Relaxed point defects in BaSiH4 (Pnma)

Each is one defect in a periodic cell, named by the atoms that it adds and removes. Nearby atoms may have rearranged, and its site needn't be the most stable one. Unless it was free, the lattice is the bulk crystal's, which may come from another functional.

One Ba vacancy (Ba15H64Si16), relaxed in r2SCAN:
95
Lattice="0 0 10.3384 0 -9.286 -15.5076 14.5008 0 0" pbc="T T T"
H 2.922 -9.222 -14.212
H 12.883 -8.091 -12.906
H 11.067 -9.026 -11.97
Si 4.963 -8.238 -11.752
Ba 8.453 -8.22 -11.638
Si 12.226 -8.143 -11.531
H 4.074 -7.131 -11.236
H 5.886 -8.249 -10.519
H 10.344 -7.104 -9.342
Ba 13.195 -5.842 -9.238
Si 2.1 -5.463 -9.063
H 7.618 -8.211 -9.033
H 2.939 -6.717 -9.049
Ba 5.993 -5.919 -9.039
H 3.072 -8.979 -8.886
Si 9.458 -5.945 -8.908
H 0.108 -8.023 -8.657
H 12.141 -8.107 -8.007
H 1.431 -5.705 -7.686
H 11.97 -4.497 -7.224
Si 4.976 -8.254 -6.662
H 10.901 -6.894 -6.625
Ba 8.47 -8.234 -6.476
Si 12.151 -7.758 -6.522
Ba 1.373 -8.165 -6.436
H 4.005 -7.105 -6.4
H 6.895 -5.915 -6.44
H 13.996 -4.556 -6.267
H 11.421 -9.028 -6.107
H 4.253 -4.728 -6.049
H 5.621 -8.203 -5.274
H 6.037 -3.602 -5.287
H 12.315 -3.444 -5.224
H 8.839 -5.94 -5.015
H 0.075 -8.136 -4.256
H 10.545 -4.822 -4.089
H 10.454 -2.466 -4.084
H 10.514 -7.087 -4.024
Si 2.223 -5.808 -4.007
H 7.578 -8.233 -3.871
Ba 13.316 -5.72 -3.897
H 0.393 -3.459 -3.948
Ba 6.025 -5.907 -3.817
H 7.677 -3.588 -3.833
H 3.343 -6.782 -3.695
Si 9.582 -5.932 -3.674
H 3.012 -4.52 -3.739
H 1.521 -5.874 -2.657
H 12.943 -3.333 -2.557
H 11.495 -6.817 -1.359
H 13.915 -5.307 -1.354
H 11.348 -4.459 -1.382
Si 4.924 -3.581 -1.42
Ba 1.248 -3.419 -1.438
H 11.393 -2.173 -1.397
H 14.132 -1.025 -1.383
H 6.892 -5.855 -1.29
Ba 8.532 -3.569 -1.291
H 6.87 -1.263 -1.264
Si 12.366 -3.349 -1.145
H 3.984 -4.722 -1.019
H 3.966 -2.454 -1.026
H 5.67 -3.565 -0.082
H 8.689 -5.88 0.106
H 8.72 -1.269 0.161
H 10.434 -4.832 1.053
H 10.423 -2.433 1.077
Ba 13.108 -0.972 1.087
H 10.416 -0.157 1.105
H 7.635 -3.567 1.308
Si 2.068 -1.185 1.259
Ba 5.987 -1.257 1.35
Si 9.485 -1.299 1.487
H 3.15 -2.147 1.756
H 3.174 -4.546 1.866
H 13.755 -3.343 2.238
H 1.376 -1.007 2.61
H 11.98 -2.225 3.222
Si 12.929 -3.39 3.662
Si 5.201 -3.64 3.775
Ba 8.604 -3.608 3.877
H 6.944 -1.343 3.874
Ba 1.737 -3.355 4.077
H 13.995 -2.267 4.146
H 4.321 -2.463 4.202
H 4.147 -0.155 4.198
H 8.834 -1.242 5.292
Si 2.217 -0.874 6.215
H 10.558 -0.195 6.289
Ba 13.318 -1.06 6.4
H 3.287 -1.953 6.502
Ba 6.044 -1.256 6.471
Si 9.563 -1.295 6.641
H 1.603 -1.077 7.616
H 4.009 -0.094 9.193
